Relaxed crystal structures

Zr5Se8 (Cm), relaxed in r2SCAN+D4:
{"group": "Cm", "cell": {"a": 25.673, "b": 3.738, "c": 6.471, "beta": 94.11}, "sites": [["Zr", "2a", 0, 0, 0], ["Zr", "2a", 0.1219, 0, 0.3791], ["Zr", "2a", 0.256, 0, 0.7573], ["Zr", "2a", 0.5056, 0, 0.4962], ["Zr", "2a", 0.7555, 0, 0.2551], ["Se", "2a", 0.0701, 0, 0.7035], ["Se", "2a", 0.1901, 0, 0.0662], ["Se", "2a", 0.3166, 0, 0.4403], ["Se", "2a", 0.4389, 0, 0.1491], ["Se", "2a", 0.5705, 0, 0.1608], ["Se", "2a", 0.6889, 0, 0.5739], ["Se", "2a", 0.8174, 0, 0.9398], ["Se", "2a", 0.941, 0, 0.6402]]}

Zr2PSe2 (R-3m), relaxed in r2SCAN+D4:
{"group": "R-3m", "cell": {"a": 3.741, "c": 27.993}, "sites": [["Zr", "6c", 0, 0, 0.3878], ["P", "3a", 0, 0, 0], ["Se", "6c", 0, 0, 0.2215]]}

Zr2PSe2 (P63mc), relaxed in r2SCAN+D4:
{"group": "P6_3mc", "cell": {"a": 3.741, "c": 18.845}, "sites": [["Se", "2a", 0, 0, 0.0835], ["Zr", "2b", "1/3", "2/3", 0.1687], ["P", "2b", "1/3", "2/3", 0.7495], ["Zr", "2a", 0, 0, 0.3303], ["Se", "2b", "1/3", "2/3", 0.4156]]}

Zr3TaSe8 (R-3m), relaxed in r2SCAN+D4:
{"group": "R-3m", "cell": {"a": 7.428, "c": 19.234}, "sites": [["Zr", "9d", 0.5, 0, 0.5], ["Ta", "3b", 0, 0, 0.5], ["Se", "6c", 0, 0, 0.2501], ["Se", "18h", 0.1611, 0.8389, 0.5822]]}

Zr3TaSe8 (P-3m1), relaxed in r2SCAN+D4:
{"group": "P-3m1", "cell": {"a": 7.423, "c": 6.28}, "sites": [["Ta", "1a", 0, 0, 0], ["Zr", "3e", 0.5, 0, 0], ["Se", "6i", 0.1612, 0.8388, 0.252], ["Se", "2d", "1/3", "2/3", 0.7436]]}

Zr2PSe2 (R-3m), relaxed in vdW-DF-cx:
{"group": "R-3m", "cell": {"a": 3.7, "c": 27.396}, "sites": [["Zr", "6c", 0, 0, 0.3885], ["P", "3a", 0, 0, 0], ["Se", "6c", 0, 0, 0.2183]]}

Zr2PSe2 (P63mc), relaxed in vdW-DF-cx:
{"group": "P6_3mc", "cell": {"a": 3.701, "c": 18.491}, "sites": [["Se", "2a", 0, 0, 0.0792], ["Zr", "2b", "1/3", "2/3", 0.1677], ["P", "2b", "1/3", "2/3", 0.7495], ["Zr", "2a", 0, 0, 0.3311], ["Se", "2b", "1/3", "2/3", 0.4198]]}
